Relaxed crystal structures

Cr2O2(TeO3) (Ama2), relaxed in r2SCAN+U:
{"group": "Ama2", "cell": {"a": 10.227, "b": 9.708, "c": 4.019}, "sites": [["Te", "4b", 0.25, 0.186, 0.08], ["Cr", "8c", 0.5545, 0.1452, 0.0647], ["O", "4b", 0.25, 0.7847, 0.1613], ["O", "8c", 0.1136, 0.0488, 0.0091], ["O", "8c", 0.0487, 0.3163, 0.0705]]}

Cr2O2(TeO3) (P21/m), relaxed in r2SCAN+U:
{"group": "P2_1/m", "cell": {"a": 5.775, "b": 3.97, "c": 8.812, "beta": 98.54}, "sites": [["Cr", "2e", 0.152, 0.25, 0.0855], ["Cr", "2e", 0.6402, 0.25, 0.1085], ["Te", "2e", 0.1971, 0.25, 0.4271], ["O", "2e", 0.1491, 0.75, 0.0502], ["O", "2e", 0.6264, 0.75, 0.0644], ["O", "2e", 0.4058, 0.25, 0.2569], ["O", "2e", 0.9595, 0.25, 0.2503], ["O", "2e", 0.0972, 0.75, 0.4471]]}
